Relaxed structures from a DFT study of the reaction C3H9OSi* + H2 → C3H10OSi + H* at a full inhibitor layer of (dimethylamino)trimethylsilane (bound by SiMe3(NMe2) + H* → SiC3H9* + C2H7N; 2.8 per nm²) on Cu2O(100) with 5.6 bridging OH per nm² (a model of copper's native oxide)

They can include metastable forms and reference structures, such as a clean host or a free molecule. Learned potentials proposed many of the starting structures, and made any amorphous part.

A slab (C12Cu64H48O40Si4), relaxed in r2SCAN+rVV10 with the first 56 atoms held:
168
Lattice="11.9648 0 0 0 11.9648 0 0 0 27.5" pbc="T T F"
H 2.984 0.804 6.008
H 8.967 0.816 6.012
H 5.975 3.802 6.002
H 11.955 3.81 6.005
H 2.991 6.791 6.003
H 8.97 6.787 6
H 5.982 9.79 6.003
H 11.963 9.783 6.015
O 5.976 2.989 6.521
O 11.957 2.994 6.521
O 2.989 5.976 6.522
O 8.971 5.975 6.521
O 5.98 8.975 6.521
O 11.962 8.967 6.53
O 2.984 11.954 6.526
O 8.966 11.963 6.525
Cu 1.565 0.014 7.71
Cu 4.402 0.014 7.711
Cu 7.549 0.019 7.711
Cu 10.384 0.017 7.71
Cu 1.411 3.013 7.706
Cu 4.558 3.011 7.706
Cu 7.394 3.013 7.707
Cu 10.54 3.014 7.707
Cu 1.57 6.001 7.706
Cu 4.406 5.999 7.708
Cu 7.552 5.999 7.706
Cu 10.388 6.001 7.708
Cu 1.416 8.988 7.714
Cu 4.563 8.997 7.706
Cu 7.397 8.995 7.708
Cu 10.542 8.988 7.713
O 5.975 0.001 8.656
O 2.984 2.989 8.651
O 8.967 2.991 8.653
O 5.98 5.982 8.652
O 11.962 5.983 8.652
O 2.992 8.972 8.655
O 8.968 8.971 8.656
O 11.957 11.963 8.655
Cu 2.983 1.487 9.713
Cu 5.978 1.505 9.71
Cu 8.969 1.488 9.714
Cu 11.959 1.503 9.708
Cu 2.985 4.491 9.708
Cu 5.98 4.481 9.716
Cu 8.97 4.493 9.71
Cu 11.96 4.482 9.714
Cu 2.989 7.469 9.715
Cu 5.978 7.486 9.708
Cu 8.969 7.469 9.718
Cu 11.961 7.485 9.71
Cu 2.986 10.476 9.71
Cu 5.977 10.463 9.717
Cu 8.969 10.476 9.71
Cu 11.958 10.46 9.715
O 5.892 2.99 10.785
O 11.874 2.991 10.781
O 3.012 5.978 10.789
O 8.949 5.977 10.793
O 0.074 8.971 10.792
O 6.058 8.97 10.79
O 2.964 11.963 10.792
O 8.994 11.961 10.791
Cu 4.378 2.992 11.828
Cu 10.362 2.983 11.827
Cu 1.584 8.984 11.847
Cu 7.566 8.951 11.847
Cu 1.484 0.011 11.888
Cu 1.379 3.008 11.869
Cu 7.362 2.968 11.872
Cu 1.518 5.986 11.863
Cu 4.497 5.993 11.882
Cu 7.467 5.959 11.887
Cu 10.449 6.012 11.861
Cu 4.584 8.985 11.879
Cu 10.564 8.952 11.881
Cu 4.463 11.926 11.86
Cu 7.5 11.948 11.864
Cu 10.48 11.938 11.882
O 2.884 3.02 12.902
O 8.869 2.952 12.902
O 0.003 6.026 12.905
O 9.062 8.922 12.924
O 3.081 9.013 12.923
O 5.982 11.911 12.904
O -0.001 0.002 12.978
O 5.982 5.967 12.977
Cu 2.893 1.441 13.84
Cu 8.988 1.371 13.831
Cu 5.744 1.506 13.836
Cu 8.876 4.528 13.843
Cu 11.728 4.465 13.835
Cu 3.005 4.6 13.832
Cu 11.756 1.61 13.855
Cu 5.775 4.359 13.855
Cu 8.954 7.349 13.87
Cu 3.082 7.433 13.861
Cu 6.191 7.54 13.908
Cu 0.243 7.568 13.872
Cu 0.211 10.394 13.91
Cu 6.222 10.368 13.869
Cu 9.063 10.503 13.859
Cu 2.973 10.587 13.869
O 2.814 0.043 15.046
O 5.464 2.92 14.981
O 11.447 3.051 14.98
O 8.795 5.928 15.048
O 3.066 6.006 15.037
O 0.53 8.967 15.039
O 6.507 8.968 15.036
O 9.048 11.93 15.035
H 9.882 0.015 15.519
H 3.901 5.955 15.52
H 3.569 0.101 15.645
H 9.548 5.871 15.649
H 2.12 2.552 16.334
H 8.103 3.415 16.334
H 7.879 1.677 16.533
H 1.898 4.29 16.533
H 9.929 7.997 16.539
H 3.96 8.187 16.533
H 9.945 9.75 16.531
H 3.944 9.94 16.537
Si 5.732 2.878 16.613
Si 11.714 3.092 16.612
H 0.967 6.493 16.63
H 6.945 11.445 16.624
Si 0.289 8.886 16.678
Si 6.269 9.051 16.675
H 11.574 0.64 16.806
H 5.595 5.33 16.812
H 7.296 6.789 16.781
H 1.315 11.148 16.782
H 5.085 0.5 16.915
C 7.555 2.655 16.9
C 1.572 3.313 16.9
H 11.069 5.469 16.913
C 10.413 8.87 16.985
C 4.429 9.067 16.984
H 10.022 1.395 17.244
H 4.043 4.575 17.247
C 11.108 1.481 17.328
H 3.717 1.573 17.3
H 9.701 4.398 17.3
C 5.128 4.488 17.331
C 1.07 7.322 17.332
C 7.051 10.617 17.326
C 4.797 1.449 17.376
C 10.781 4.521 17.375
H 2.139 7.459 17.499
C 7.038 7.563 17.508
C 1.057 10.375 17.51
H 8.121 10.481 17.488
H 7.836 2.737 17.954
H 1.853 3.229 17.954
H 7.961 7.84 18.02
H 1.979 10.099 18.023
H 10.179 8.878 18.053
H 4.196 9.063 18.053
H 6.363 7.128 18.248
H 0.38 10.811 18.248
H 0.615 7.027 18.282
H 6.6 10.91 18.278
H 5.045 1.36 18.438
H 11.37 1.384 18.385
H 5.39 4.582 18.388
H 11.03 4.61 18.437

A slab (C12Cu64H50O40Si4), relaxed in r2SCAN+rVV10 with the first 56 atoms held:
170
Lattice="11.9648 0 0 0 11.9648 0 0 0 27.5" pbc="T T F"
H 2.984 0.804 6.008
H 8.967 0.816 6.012
H 5.975 3.802 6.002
H 11.955 3.81 6.005
H 2.991 6.791 6.003
H 8.97 6.787 6
H 5.982 9.79 6.003
H 11.963 9.783 6.015
O 5.976 2.989 6.521
O 11.957 2.994 6.521
O 2.989 5.976 6.522
O 8.971 5.975 6.521
O 5.98 8.975 6.521
O 11.962 8.967 6.53
O 2.984 11.954 6.526
O 8.966 11.963 6.525
Cu 1.565 0.014 7.71
Cu 4.402 0.014 7.711
Cu 7.549 0.019 7.711
Cu 10.384 0.017 7.71
Cu 1.411 3.013 7.706
Cu 4.558 3.011 7.706
Cu 7.394 3.013 7.707
Cu 10.54 3.014 7.707
Cu 1.57 6.001 7.706
Cu 4.406 5.999 7.708
Cu 7.552 5.999 7.706
Cu 10.388 6.001 7.708
Cu 1.416 8.988 7.714
Cu 4.563 8.997 7.706
Cu 7.397 8.995 7.708
Cu 10.542 8.988 7.713
O 5.975 0.001 8.656
O 2.984 2.989 8.651
O 8.967 2.991 8.653
O 5.98 5.982 8.652
O 11.962 5.983 8.652
O 2.992 8.972 8.655
O 8.968 8.971 8.656
O 11.957 11.963 8.655
Cu 2.983 1.487 9.713
Cu 5.978 1.505 9.71
Cu 8.969 1.488 9.714
Cu 11.959 1.503 9.708
Cu 2.985 4.491 9.708
Cu 5.98 4.481 9.716
Cu 8.97 4.493 9.71
Cu 11.96 4.482 9.714
Cu 2.989 7.469 9.715
Cu 5.978 7.486 9.708
Cu 8.969 7.469 9.718
Cu 11.961 7.485 9.71
Cu 2.986 10.476 9.71
Cu 5.977 10.463 9.717
Cu 8.969 10.476 9.71
Cu 11.958 10.46 9.715
O 5.909 2.994 10.79
O 11.857 2.989 10.782
O 2.972 5.976 10.79
O 8.963 5.978 10.791
O 0.07 8.969 10.792
O 6.015 8.972 10.786
O 3.086 11.96 10.788
O 8.96 11.963 10.794
Cu 1.379 2.952 11.849
Cu 4.396 2.979 11.837
Cu 10.351 2.983 11.844
Cu 7.522 8.992 11.832
Cu 1.588 11.933 11.849
Cu 10.492 11.929 11.824
Cu 4.567 0.005 11.894
Cu 7.507 0.045 11.927
Cu 7.36 2.989 11.908
Cu 1.472 5.965 11.859
Cu 4.46 6.009 11.875
Cu 7.476 5.974 11.875
Cu 10.46 5.985 11.864
Cu 4.557 8.949 11.895
Cu 1.576 8.954 11.853
Cu 10.541 8.974 11.857
O 2.883 2.92 12.886
O 8.865 2.972 12.943
O 5.97 6.018 12.93
O 11.949 5.968 12.947
O 3.061 8.92 12.947
O 9.024 8.999 12.885
O 0.058 11.904 12.86
O 6.03 0.093 13.022
Cu 3.035 1.355 13.845
Cu 9.134 1.391 13.841
Cu 11.879 1.497 13.822
Cu 11.828 4.346 13.824
Cu 2.789 4.497 13.823
Cu 9.039 4.569 13.834
Cu 9.073 7.43 13.834
Cu 0.218 10.353 13.835
Cu 9.149 10.556 13.845
Cu 5.715 1.716 13.885
Cu 5.676 4.472 13.874
Cu 2.872 7.333 13.857
Cu 0.142 7.536 13.902
Cu 6.217 7.588 13.857
Cu 6.203 10.439 13.897
Cu 3.132 10.506 13.87
O 11.618 2.903 14.974
O 2.612 5.904 15.008
O 9.113 6.003 15.002
O 0.424 8.964 15.033
O 6.478 9.001 15.021
O 9.312 11.953 15.047
O 5.37 3.107 15.081
O 3.213 11.925 15.058
H 4.112 0.004 15.413
H 10.21 0.012 15.405
H 9.959 5.98 15.468
H 6.648 0.725 15.729
H 3.313 5.842 15.669
H 7.349 0.487 15.845
H 2.291 3.286 16.344
H 8.034 2.761 16.448
H 3.884 7.829 16.393
H 7.854 4.511 16.476
H 3.832 9.579 16.48
H 0.758 11.56 16.48
Si 11.839 2.953 16.614
H 11.788 5.425 16.58
H 7.052 6.504 16.579
H 9.896 8.251 16.593
Si 6.17 8.834 16.642
H 9.839 10.006 16.566
H 1.939 1.603 16.717
Si 5.672 3.343 16.694
H 4.962 5.732 16.665
Si 0.215 9.142 16.669
C 7.503 3.585 16.933
H 1.472 7.01 16.912
C 4.327 8.694 16.892
C 1.673 2.633 16.969
C 10.349 9.152 17.019
H 10.226 4.751 17.127
H 4.264 1.346 17.221
H 9.719 1.801 17.223
C 11.313 4.648 17.187
H 2.089 10.678 17.184
C 1.001 10.754 17.177
H 11.07 0.663 17.295
H 3.656 4.679 17.289
C 4.734 4.855 17.276
C 7.076 7.336 17.282
H 7.738 10.659 17.302
C 10.772 1.694 17.486
H 8.126 7.574 17.455
H 6.053 11.157 17.494
C 1.018 7.73 17.598
C 6.744 10.322 17.603
C 5.081 1.885 17.707
H 5.89 1.185 17.914
H 1.938 2.805 18.015
H 7.785 3.596 17.99
H 4.074 8.633 17.954
H 10.133 9.16 18.092
H 11.603 4.829 18.225
H 6.646 7.001 18.229
H 0.291 7.197 18.213
H 0.675 11.054 18.177
H 5.03 5.108 18.299
H 1.805 8.102 18.254
H 10.857 1.848 18.567
H 4.696 2.236 18.669
H 6.782 10.064 18.666

A slab (C12Cu64H50O40Si4), relaxed in r2SCAN+rVV10 with the first 56 atoms held:
170
Lattice="11.9648 0 0 0 11.9648 0 0 0 27.5" pbc="T T F"
H 2.984 0.804 6.008
H 8.967 0.816 6.012
H 5.975 3.802 6.002
H 11.955 3.81 6.005
H 2.991 6.791 6.003
H 8.97 6.787 6
H 5.982 9.79 6.003
H 11.963 9.783 6.015
O 5.976 2.989 6.521
O 11.957 2.994 6.521
O 2.989 5.976 6.522
O 8.971 5.975 6.521
O 5.98 8.975 6.521
O 11.962 8.967 6.53
O 2.984 11.954 6.526
O 8.966 11.963 6.525
Cu 1.565 0.014 7.71
Cu 4.402 0.014 7.711
Cu 7.549 0.019 7.711
Cu 10.384 0.017 7.71
Cu 1.411 3.013 7.706
Cu 4.558 3.011 7.706
Cu 7.394 3.013 7.707
Cu 10.54 3.014 7.707
Cu 1.57 6.001 7.706
Cu 4.406 5.999 7.708
Cu 7.552 5.999 7.706
Cu 10.388 6.001 7.708
Cu 1.416 8.988 7.714
Cu 4.563 8.997 7.706
Cu 7.397 8.995 7.708
Cu 10.542 8.988 7.713
O 5.975 0.001 8.656
O 2.984 2.989 8.651
O 8.967 2.991 8.653
O 5.98 5.982 8.652
O 11.962 5.983 8.652
O 2.992 8.972 8.655
O 8.968 8.971 8.656
O 11.957 11.963 8.655
Cu 2.983 1.487 9.713
Cu 5.978 1.505 9.71
Cu 8.969 1.488 9.714
Cu 11.959 1.503 9.708
Cu 2.985 4.491 9.708
Cu 5.98 4.481 9.716
Cu 8.97 4.493 9.71
Cu 11.96 4.482 9.714
Cu 2.989 7.469 9.715
Cu 5.978 7.486 9.708
Cu 8.969 7.469 9.718
Cu 11.961 7.485 9.71
Cu 2.986 10.476 9.71
Cu 5.977 10.463 9.717
Cu 8.969 10.476 9.71
Cu 11.958 10.46 9.715
O 5.923 2.994 10.794
O 11.88 2.989 10.784
O 2.964 5.976 10.788
O 8.942 5.977 10.789
O 0.065 8.97 10.79
O 5.988 8.973 10.783
O 3.115 11.962 10.79
O 8.952 11.961 10.794
Cu 10.371 2.976 11.842
Cu 1.455 5.966 11.844
Cu 10.527 8.946 11.843
Cu 7.495 8.969 11.823
Cu 1.611 11.941 11.842
Cu 10.498 11.924 11.805
Cu 4.581 0.044 11.921
Cu 7.508 0.069 11.939
Cu 1.405 2.951 11.851
Cu 4.428 2.987 11.865
Cu 7.382 2.98 11.902
Cu 7.455 5.95 11.872
Cu 4.443 5.984 11.88
Cu 10.438 5.977 11.858
Cu 1.569 8.974 11.853
Cu 4.531 8.965 11.89
O 0.069 11.905 12.836
O 2.907 2.933 12.899
O 8.886 2.947 12.941
O 5.952 5.972 12.931
O 11.932 5.968 12.928
O 9 8.932 12.861
O 3.046 8.968 12.954
O 6.042 0.161 13.055
Cu 9.161 1.357 13.821
Cu 11.899 1.494 13.805
Cu 11.829 4.348 13.805
Cu 2.764 4.512 13.82
Cu 2.833 7.37 13.838
Cu 9.016 7.378 13.834
Cu 6.138 7.558 13.837
Cu 0.179 10.347 13.81
Cu 9.162 10.493 13.801
Cu 3.042 1.384 13.879
Cu 5.733 4.458 13.941
Cu 9 4.537 13.852
Cu 0.096 7.533 13.887
Cu 6.159 10.488 13.886
Cu 3.118 10.556 13.876
Cu 5.765 1.728 14.011
O 11.65 2.905 14.953
O 2.528 5.937 14.969
O 9.022 5.968 15.025
O 0.338 8.962 15.022
O 6.343 9.002 14.963
O 9.353 11.889 14.987
O 3.187 11.956 15.094
O 5.505 3.133 15.205
H 10.252 11.899 15.34
H 4.08 0.027 15.465
H 9.857 5.956 15.512
H 3.196 5.891 15.664
H 7.512 1.148 15.78
H 2.251 3.172 16.447
H 3.661 9.626 16.369
H 0.491 11.584 16.449
H 7.193 1.086 16.45
H 11.774 5.444 16.504
H 3.759 7.877 16.472
H 9.676 9.854 16.475
Si 11.78 2.963 16.602
H 7.826 4.56 16.581
H 4.829 5.8 16.615
H 7.03 6.668 16.646
Si 6.025 8.943 16.589
H 9.83 8.113 16.671
Si 0.099 9.141 16.652
H 1.805 1.517 16.832
Si 5.623 3.457 16.825
H 9.62 1.792 16.877
H 1.395 7.04 16.934
C 4.187 8.802 16.862
C 10.234 9.075 17.001
C 1.574 2.562 17.053
H 3.489 4.724 17.133
C 11.311 4.687 17.145
H 10.224 4.809 17.134
C 0.812 10.794 17.135
H 1.902 10.781 17.088
H 7.604 10.798 17.084
H 5.931 11.356 17.079
C 4.554 4.941 17.235
H 4.196 1.473 17.315
C 7.369 3.891 17.316
C 6.925 7.497 17.348
H 10.927 0.743 17.421
C 10.579 1.775 17.398
H 8 3.008 17.404
C 6.586 10.533 17.373
C 0.95 7.777 17.607
H 7.931 7.786 17.652
C 4.995 2.012 17.832
H 3.953 8.849 17.93
H 5.783 1.304 18.089
H 1.798 2.745 18.107
H 10.027 9.174 18.071
H 0.518 11.081 18.148
H 11.647 4.883 18.167
H 6.398 7.131 18.233
H 1.75 8.179 18.23
H 7.378 4.408 18.28
H 4.721 5.242 18.273
H 0.246 7.255 18.257
H 10.399 2.078 18.434
H 6.544 10.458 18.464
H 4.571 2.378 18.771

A slab (C12Cu64H48O40Si4), relaxed in r2SCAN+rVV10 with the first 56 atoms held:
168
Lattice="11.9648 0 0 0 11.9648 0 0 0 27.5" pbc="T T F"
H 2.984 0.804 6.008
H 8.967 0.816 6.012
H 5.975 3.802 6.002
H 11.955 3.81 6.005
H 2.991 6.791 6.003
H 8.97 6.787 6
H 5.982 9.79 6.003
H 11.963 9.783 6.015
O 5.976 2.989 6.521
O 11.957 2.994 6.521
O 2.989 5.976 6.522
O 8.971 5.975 6.521
O 5.98 8.975 6.521
O 11.962 8.967 6.53
O 2.984 11.954 6.526
O 8.966 11.963 6.525
Cu 1.565 0.014 7.71
Cu 4.402 0.014 7.711
Cu 7.549 0.019 7.711
Cu 10.384 0.017 7.71
Cu 1.411 3.013 7.706
Cu 4.558 3.011 7.706
Cu 7.394 3.013 7.707
Cu 10.54 3.014 7.707
Cu 1.57 6.001 7.706
Cu 4.406 5.999 7.708
Cu 7.552 5.999 7.706
Cu 10.388 6.001 7.708
Cu 1.416 8.988 7.714
Cu 4.563 8.997 7.706
Cu 7.397 8.995 7.708
Cu 10.542 8.988 7.713
O 5.975 0.001 8.656
O 2.984 2.989 8.651
O 8.967 2.991 8.653
O 5.98 5.982 8.652
O 11.962 5.983 8.652
O 2.992 8.972 8.655
O 8.968 8.971 8.656
O 11.957 11.963 8.655
Cu 2.983 1.487 9.713
Cu 5.978 1.505 9.71
Cu 8.969 1.488 9.714
Cu 11.959 1.503 9.708
Cu 2.985 4.491 9.708
Cu 5.98 4.481 9.716
Cu 8.97 4.493 9.71
Cu 11.96 4.482 9.714
Cu 2.989 7.469 9.715
Cu 5.978 7.486 9.708
Cu 8.969 7.469 9.718
Cu 11.961 7.485 9.71
Cu 2.986 10.476 9.71
Cu 5.977 10.463 9.717
Cu 8.969 10.476 9.71
Cu 11.958 10.46 9.715
O 5.903 2.99 10.79
O 11.88 2.991 10.783
O 3.042 5.978 10.79
O 8.954 5.976 10.792
O 0.059 8.97 10.793
O 6.042 8.971 10.787
O 2.954 11.963 10.79
O 8.993 11.96 10.791
Cu 4.394 3.003 11.843
Cu 10.374 2.964 11.837
Cu 10.46 6.005 11.849
Cu 1.57 8.969 11.846
Cu 7.548 8.951 11.842
Cu 4.453 0.001 11.856
Cu 7.495 0.018 11.858
Cu 1.389 3.022 11.867
Cu 7.374 2.951 11.881
Cu 7.481 5.932 11.895
Cu 1.545 5.987 11.86
Cu 4.526 5.968 11.888
Cu 10.546 8.942 11.879
Cu 4.567 8.981 11.873
Cu 10.477 11.923 11.883
Cu 1.469 11.96 11.878
O 5.975 0.044 12.892
O 8.881 2.907 12.913
O 2.891 3.052 12.907
O 0.018 6.018 12.885
O 9.038 8.906 12.92
O 3.067 8.989 12.919
O 6.006 5.922 12.995
O 11.959 11.934 12.98
Cu 9.04 1.332 13.848
Cu 2.837 1.464 13.827
Cu 11.81 1.592 13.846
Cu 8.897 4.487 13.843
Cu 11.782 4.46 13.827
Cu 6.159 7.553 13.844
Cu 6.163 10.452 13.839
Cu 2.933 10.576 13.838
Cu 5.722 1.587 13.855
Cu 5.81 4.356 13.948
Cu 3.053 4.616 13.858
Cu 8.955 7.327 13.859
Cu 3.129 7.413 13.863
Cu 0.246 7.552 13.864
Cu 0.19 10.363 13.922
Cu 9.073 10.476 13.868
O 2.722 0.039 14.999
O 11.553 3.042 14.973
O 8.854 5.899 15.031
O 6.395 9.016 14.956
O 5.469 2.942 15.09
O 3.192 6.011 15.072
O 0.51 8.937 15.052
O 9.099 11.891 15.055
H 4.071 5.973 15.475
H 9.946 11.917 15.519
H 3.461 0.09 15.618
H 9.635 5.838 15.595
H 3.735 8.486 16.304
H 2.235 2.556 16.382
H 8.112 3.295 16.431
H 9.928 7.902 16.433
H 7.948 1.539 16.484
H 5.17 0.269 16.571
Si 11.81 3.062 16.607
H 1.99 4.29 16.575
H 0.952 6.388 16.568
H 6.278 6.521 16.603
Si 6.141 8.985 16.594
H 11.731 0.608 16.742
Si 5.765 2.675 16.697
Si 0.28 8.78 16.687
H 9.934 9.639 16.673
H 3.953 10.182 16.714
H 7.267 11.2 16.767
C 7.597 2.47 16.935
C 1.66 3.31 16.93
C 4.315 9.174 16.928
H 1.452 10.96 16.881
H 11.071 5.415 16.962
C 10.406 8.707 16.999
H 7.792 7.219 17.137
C 4.887 1.106 17.217
H 3.801 1.229 17.217
H 10.154 1.312 17.182
C 6.709 7.323 17.21
C 11.236 1.422 17.281
H 9.744 4.279 17.286
H 4.187 4.491 17.334
C 1.104 7.211 17.268
C 10.817 4.442 17.388
H 2.182 7.341 17.363
C 7.103 10.349 17.432
C 1.008 10.251 17.585
C 5.12 4.084 17.731
H 8.085 9.991 17.744
H 5.847 4.891 17.812
H 7.889 2.475 17.989
H 1.913 3.229 17.991
H 4.082 8.96 17.975
H 10.172 8.562 18.058
H 5.18 0.827 18.233
H 0.713 6.91 18.244
H 6.413 7.161 18.25
H 0.25 10.78 18.166
H 11.488 1.307 18.338
H 1.796 9.935 18.272
H 6.577 10.705 18.321
H 11.04 4.512 18.457
H 4.91 3.73 18.745

A slab (C9Cu64H40O39Si3), relaxed in r2SCAN+rVV10 with the first 56 atoms held:
155
Lattice="11.9648 0 0 0 11.9648 0 0 0 27.5" pbc="T T F"
H 2.984 0.804 6.008
H 8.967 0.816 6.012
H 5.975 3.802 6.002
H 11.955 3.81 6.005
H 2.991 6.791 6.003
H 8.97 6.787 6
H 5.982 9.79 6.003
H 11.963 9.783 6.015
O 5.976 2.989 6.521
O 11.957 2.994 6.521
O 2.989 5.976 6.522
O 8.971 5.975 6.521
O 5.98 8.975 6.521
O 11.962 8.967 6.53
O 2.984 11.954 6.526
O 8.966 11.963 6.525
Cu 1.565 0.014 7.71
Cu 4.402 0.014 7.711
Cu 7.549 0.019 7.711
Cu 10.384 0.017 7.71
Cu 1.411 3.013 7.706
Cu 4.558 3.011 7.706
Cu 7.394 3.013 7.707
Cu 10.54 3.014 7.707
Cu 1.57 6.001 7.706
Cu 4.406 5.999 7.708
Cu 7.552 5.999 7.706
Cu 10.388 6.001 7.708
Cu 1.416 8.988 7.714
Cu 4.563 8.997 7.706
Cu 7.397 8.995 7.708
Cu 10.542 8.988 7.713
O 5.975 0.001 8.656
O 2.984 2.989 8.651
O 8.967 2.991 8.653
O 5.98 5.982 8.652
O 11.962 5.983 8.652
O 2.992 8.972 8.655
O 8.968 8.971 8.656
O 11.957 11.963 8.655
Cu 2.983 1.487 9.713
Cu 5.978 1.505 9.71
Cu 8.969 1.488 9.714
Cu 11.959 1.503 9.708
Cu 2.985 4.491 9.708
Cu 5.98 4.481 9.716
Cu 8.97 4.493 9.71
Cu 11.96 4.482 9.714
Cu 2.989 7.469 9.715
Cu 5.978 7.486 9.708
Cu 8.969 7.469 9.718
Cu 11.961 7.485 9.71
Cu 2.986 10.476 9.71
Cu 5.977 10.463 9.717
Cu 8.969 10.476 9.71
Cu 11.958 10.46 9.715
O 5.917 2.99 10.78
O 11.942 2.99 10.775
O 3.016 5.977 10.792
O 8.951 5.979 10.796
O 0.045 8.97 10.792
O 6.004 8.971 10.792
O 3.016 11.962 10.797
O 8.941 11.961 10.795
Cu 4.406 2.977 11.839
Cu 7.443 2.978 11.805
Cu 10.437 2.981 11.817
Cu 7.512 8.963 11.846
Cu 4.495 0.016 11.902
Cu 7.456 0.017 11.893
Cu 1.43 2.98 11.884
Cu 4.504 5.946 11.883
Cu 7.461 5.94 11.885
Cu 1.527 5.976 11.873
Cu 10.456 6.003 11.861
Cu 1.55 8.978 11.853
Cu 4.525 8.976 11.879
Cu 10.524 8.962 11.871
Cu 10.449 11.928 11.858
Cu 1.522 11.958 11.873
O 2.92 2.975 12.936
O 8.939 2.97 12.867
O 0.009 6.005 12.91
O 3.032 8.986 12.943
O 9.013 8.95 12.91
O 0.001 11.941 12.909
O 5.978 0.073 12.999
O 5.982 5.878 12.985
Cu 5.973 1.795 13.729
Cu 5.965 4.158 13.723
Cu 8.921 1.409 13.833
Cu 11.804 1.57 13.813
Cu 8.902 4.531 13.832
Cu 8.915 7.37 13.841
Cu 6.07 7.499 13.844
Cu 0.212 7.582 13.835
Cu 8.935 10.533 13.838
Cu 3.025 1.42 13.902
Cu 11.792 4.441 13.851
Cu 3.078 4.54 13.876
Cu 3.12 7.383 13.851
Cu 0.197 10.408 13.898
Cu 6.076 10.42 13.859
Cu 3.075 10.571 13.885
H 5.963 2.978 14.762
O 11.587 2.995 14.966
O 8.793 5.945 15.011
O 3.201 5.961 15.046
O 0.436 8.981 15.026
O 6.213 8.953 14.963
O 8.87 11.956 15.014
O 3.097 0.016 15.099
H 3.956 0.043 15.541
H 9.675 0.014 15.547
H 4.078 5.934 15.451
H 9.535 5.905 15.626
H 9.654 8.279 16.199
H 0.345 6.338 16.422
H 3.595 8.132 16.41
H 11.609 0.452 16.551
Si 11.676 2.939 16.617
Si 0.091 8.794 16.637
Si 5.937 8.933 16.597
H 3.63 9.877 16.613
H 1.803 4.259 16.734
H 9.878 9.956 16.668
H 2.128 2.522 16.762
H 9.445 3.954 16.941
H 6.218 6.479 16.857
C 4.105 8.946 16.934
C 10.209 8.935 16.878
H 6.296 11.368 16.878
H 1.414 10.868 17.018
H 10.065 1.137 17.138
C 1.46 3.303 17.14
C 0.693 7.099 17.128
H 1.783 7.051 17.115
H 7.74 7.305 17.131
C 11.154 1.232 17.171
H 10.704 5.183 17.195
H 7.78 10.488 17.193
C 6.666 7.37 17.308
C 6.7 10.462 17.341
C 10.442 4.136 17.353
C 0.935 10.119 17.654
H 9.909 8.698 17.903
H 3.909 8.825 18.003
H 0.351 6.818 18.128
H 11.464 1.043 18.202
H 1.566 3.338 18.228
H 1.709 9.689 18.291
H 0.217 10.631 18.296
H 10.379 3.989 18.435
H 6.49 7.32 18.386
H 6.497 10.517 18.414
